Relaxed structures: P-4m2 CdZnTe2(112) [zincblende (110)] on P-3m1 Tm2O2S(0001)

2 cells of CdZnTe2(112) on 10 of Tm2O2S(0001), with [1-10] along [1-100]; the film is strained by +3.6% and +2.4% in the plane and −2.1% along its normal. The learned potential PET-MAD placed the film on the substrate, for up to three pairs of terminations. DFT then relaxed up to 6 Å on each side of the interface, with the rest of the substrate held and the rest of the film rigid, and the same atoms of each slab alone.

The interface (20 Cd, 60 O, 30 S, 40 Te, 60 Tm and 20 Zn atoms), relaxed in r2SCAN+rVV10:
230
Lattice="0 6.418 0 -18.5272 0 0 0 0 53.76" pbc="T T F"
O -14.822 2.14 6.574
O -11.117 2.14 6.574
O -7.411 2.14 6.574
O -3.706 2.14 6.574
O 0 2.14 6.574
O -16.675 5.349 6.574
O -12.97 5.349 6.574
O -9.264 5.349 6.574
O -5.559 5.349 6.574
O -1.853 5.349 6.574
Tm -16.676 1.07 7.196
Tm -12.971 1.07 7.196
Tm -9.265 1.07 7.196
Tm -5.56 1.07 7.196
Tm -1.854 1.07 7.196
Tm -14.823 4.279 7.196
Tm -11.118 4.279 7.196
Tm -7.412 4.279 7.196
Tm -3.707 4.279 7.196
Tm -0.002 4.279 7.196
S -14.823 0.001 9.095
S -11.118 0.001 9.095
S -7.412 0.001 9.095
S -3.707 0.001 9.095
S -0.001 0.001 9.095
S -16.676 3.21 9.095
S -12.97 3.21 9.095
S -9.265 3.21 9.095
S -5.559 3.21 9.095
S -1.854 3.21 9.095
Tm -14.824 2.139 10.984
Tm -11.119 2.139 10.984
Tm -7.413 2.139 10.984
Tm -3.708 2.139 10.984
Tm -0.002 2.139 10.984
Tm -16.677 5.348 10.984
Tm -12.971 5.348 10.984
Tm -9.266 5.348 10.984
Tm -5.56 5.348 10.984
Tm -1.855 5.348 10.984
O -16.675 1.07 11.604
O -12.969 1.07 11.604
O -9.264 1.07 11.604
O -5.558 1.07 11.604
O -1.853 1.07 11.604
O -14.822 4.279 11.604
O -11.116 4.279 11.604
O -7.411 4.279 11.604
O -3.705 4.279 11.604
O 0 4.279 11.604
O -14.822 2.139 13.277
O -11.116 2.139 13.277
O -7.411 2.139 13.277
O -3.705 2.139 13.277
O 0 2.139 13.277
O -16.675 5.348 13.277
O -12.969 5.348 13.277
O -9.264 5.348 13.277
O -5.558 5.348 13.277
O -1.853 5.348 13.277
Tm -16.675 1.07 13.842
Tm -12.969 1.07 13.842
Tm -9.264 1.07 13.842
Tm -5.558 1.07 13.842
Tm -1.853 1.07 13.842
Tm -14.822 4.279 13.842
Tm -11.116 4.279 13.842
Tm -7.411 4.279 13.842
Tm -3.705 4.279 13.842
Tm 0 4.279 13.842
S -14.822 0 15.678
S -11.116 0 15.678
S -7.411 0 15.678
S -3.705 0 15.678
S 0 0 15.678
S -16.675 3.209 15.678
S -12.969 3.209 15.678
S -9.264 3.209 15.678
S -5.558 3.209 15.678
S -1.853 3.209 15.678
Tm -14.822 2.139 17.513
Tm -11.116 2.139 17.513
Tm -7.411 2.139 17.513
Tm -3.705 2.139 17.513
Tm 0 2.139 17.513
Tm -16.675 5.348 17.513
Tm -12.969 5.348 17.513
Tm -9.264 5.348 17.513
Tm -5.558 5.348 17.513
Tm -1.853 5.348 17.513
O -16.675 1.07 18.078
O -12.969 1.07 18.078
O -9.264 1.07 18.078
O -5.558 1.07 18.078
O -1.853 1.07 18.078
O -14.822 4.279 18.078
O -11.116 4.279 18.078
O -7.411 4.279 18.078
O -3.705 4.279 18.078
O 0 4.279 18.078
O -14.806 2.149 19.749
O -3.718 2.149 19.744
O 0.001 2.151 19.737
O -5.565 5.343 19.75
O -16.669 5.353 19.747
O -1.857 5.354 19.745
O -11.109 2.135 19.764
O -7.425 2.136 19.761
O -12.963 5.343 19.755
O -9.266 5.337 19.756
Tm -16.675 1.085 20.31
Tm -12.972 1.067 20.318
Tm -9.265 1.054 20.318
Tm -5.556 1.069 20.312
Tm -1.853 1.085 20.308
Tm -14.829 4.283 20.322
Tm -11.122 4.273 20.319
Tm -7.406 4.274 20.315
Tm -3.699 4.283 20.318
Tm 0 4.284 20.318
S -14.814 0.036 22.13
S -3.716 0.038 22.121
S -0.003 0.053 22.112
S -16.666 3.213 22.148
S -1.859 3.216 22.144
S -12.933 3.195 22.207
S -9.276 3.195 22.225
S -5.588 3.196 22.179
S -11.109 6.376 22.169
S -7.419 6.383 22.151
Tm -16.708 5.415 23.905
Tm -5.494 5.365 23.933
Tm -1.835 5.409 23.913
Tm -7.409 2.065 24.017
Tm -9.25 5.303 24.001
Tm -13.047 5.355 23.959
Tm -11.108 2.037 24.056
Tm -14.823 2.167 24.097
Tm -3.705 2.168 24.082
Tm -0.006 2.19 24.063
O -9.248 0.929 24.46
O -12.922 0.999 24.528
O -5.604 1.022 24.538
O -1.871 1.091 24.534
O -14.903 4.372 24.532
O -3.656 4.369 24.51
O -0.002 4.374 24.52
O -16.662 1.099 24.557
O -7.339 4.306 24.745
O -11.188 4.335 24.845
Zn -11.431 4.1 26.878
Te -13.815 2.801 27.125
Cd -7.014 4.066 27.083
Te -9.354 2.521 27.207
Te -4.448 2.769 27.173
Te -0.102 2.562 27.279
Cd -16.251 3.926 27.723
Zn -2.243 3.916 27.879
Te -11.446 5.84 29.038
Cd -13.747 1.04 29.293
Cd -4.76 1.007 29.32
Te -7.106 5.863 29.299
Zn -9.31 1.034 29.359
Zn -18.505 1.069 29.438
Te -2.234 6.021 29.359
Te -16.267 6.034 29.493
Te -9.215 2.707 31.44
Cd -11.619 4.278 31.429
Te -18.452 2.766 31.487
Cd -2.396 4.205 31.548
Zn -16.2 4.286 31.536
Zn -7.005 4.283 31.488
Te -14.009 2.701 31.589
Te -4.805 2.693 31.598
Te -16.174 5.919 33.621
Te -6.911 5.919 33.621
Cd -9.336 1.025 33.694
Cd -0.072 1.025 33.694
Zn -13.96 1.068 33.699
Zn -4.696 1.068 33.699
Te -11.752 5.911 33.776
Te -2.489 5.911 33.776
Te -13.901 2.71 35.809
Te -4.637 2.71 35.809
Cd -16.325 4.234 35.883
Cd -7.062 4.234 35.883
Zn -11.686 4.277 35.888
Zn -2.422 4.277 35.888
Te -9.478 2.702 35.964
Te -0.215 2.702 35.964
Te -11.627 5.919 37.998
Te -2.363 5.919 37.998
Cd -14.052 1.025 38.072
Cd -4.788 1.025 38.072
Zn -9.412 1.068 38.077
Zn -0.149 1.068 38.077
Te -16.468 5.911 38.153
Te -7.205 5.911 38.153
Te -9.353 2.71 40.187
Te -0.089 2.71 40.187
Te -14.194 2.702 40.342
Te -4.931 2.702 40.342
Cd -11.778 4.234 40.26
Cd -2.514 4.234 40.26
Zn -16.402 4.277 40.265
Zn -7.138 4.277 40.265
Cd -9.504 1.025 42.449
Cd -0.24 1.025 42.449
Te -16.343 5.919 42.376
Te -7.079 5.919 42.376
Zn -14.128 1.068 42.454
Zn -4.864 1.068 42.454
Te -11.921 5.916 42.545
Te -2.658 5.916 42.545
Te -14.069 2.74 44.544
Te -4.805 2.74 44.544
Te -9.639 2.735 44.702
Te -0.375 2.735 44.702
Cd -16.484 4.278 44.715
Zn -11.857 4.283 44.68
Cd -7.22 4.278 44.715
Zn -2.593 4.283 44.68
Zn -9.602 0.615 46.22
Zn -0.338 0.615 46.22
Cd -14.168 0.556 46.276
Cd -4.904 0.556 46.276
Te -11.75 5.7 46.899
Te -2.486 5.7 46.899
Te -16.644 5.901 47.014
Te -7.38 5.901 47.014

The strained slab of P-4m2 CdZnTe2(112) [zincblende (110)] alone (20 Cd, 40 Te and 20 Zn atoms), relaxed in r2SCAN+rVV10:
80
Lattice="0 6.418 0 -18.5272 0 0 0 0 33.6" pbc="T T F"
Te -13.752 2.698 6.764
Te -4.489 2.698 6.764
Te -9.39 2.487 6.896
Te -0.126 2.487 6.896
Cd -16.232 3.759 7.515
Cd -6.969 3.759 7.515
Zn -11.536 3.829 7.577
Zn -2.273 3.828 7.578
Cd -13.913 1.052 9.043
Cd -4.65 1.052 9.043
Zn -9.278 1.076 9.117
Zn -0.015 1.076 9.117
Te -11.499 5.939 9.109
Te -2.235 5.94 9.109
Te -16.333 5.946 9.245
Te -7.07 5.946 9.245
Te -18.478 2.727 11.246
Te -9.214 2.727 11.246
Te -14.068 2.698 11.387
Te -4.804 2.698 11.387
Cd -11.651 4.219 11.372
Cd -2.387 4.219 11.372
Zn -16.257 4.294 11.36
Zn -6.994 4.294 11.36
Te -16.207 5.946 13.442
Te -6.944 5.946 13.442
Zn -13.992 1.095 13.521
Cd -9.368 1.052 13.516
Zn -4.729 1.095 13.521
Cd -0.105 1.052 13.516
Te -11.785 5.938 13.597
Te -2.522 5.938 13.597
Te -13.934 2.737 15.631
Te -4.67 2.737 15.631
Cd -16.358 4.261 15.704
Zn -11.719 4.304 15.709
Cd -7.095 4.261 15.704
Zn -2.455 4.304 15.709
Te -9.511 2.729 15.786
Te -0.248 2.729 15.786
Te -11.66 5.946 17.82
Te -2.396 5.946 17.82
Cd -14.084 1.052 17.893
Zn -9.445 1.095 17.898
Cd -4.821 1.052 17.893
Zn -0.181 1.095 17.898
Te -16.501 5.938 17.975
Te -7.238 5.938 17.975
Te -9.386 2.737 20.008
Te -0.122 2.737 20.008
Zn -16.435 4.304 20.087
Cd -11.811 4.261 20.082
Zn -7.171 4.304 20.087
Cd -2.547 4.261 20.082
Te -14.227 2.729 20.163
Te -4.964 2.729 20.163
Te -16.376 5.946 22.197
Te -7.112 5.946 22.197
Zn -14.161 1.095 22.276
Cd -9.537 1.052 22.271
Zn -4.897 1.095 22.276
Cd -0.273 1.052 22.271
Te -11.954 5.943 22.367
Te -2.69 5.943 22.367
Te -14.101 2.767 24.365
Te -4.838 2.767 24.365
Te -9.671 2.761 24.524
Te -0.408 2.761 24.524
Cd -16.516 4.305 24.536
Zn -11.889 4.31 24.501
Cd -7.253 4.305 24.536
Zn -2.626 4.31 24.501
Zn -9.635 0.642 26.041
Zn -0.371 0.642 26.041
Cd -14.2 0.583 26.097
Cd -4.937 0.583 26.097
Te -11.783 5.727 26.72
Te -2.519 5.727 26.72
Te -16.677 5.928 26.836
Te -7.413 5.928 26.836
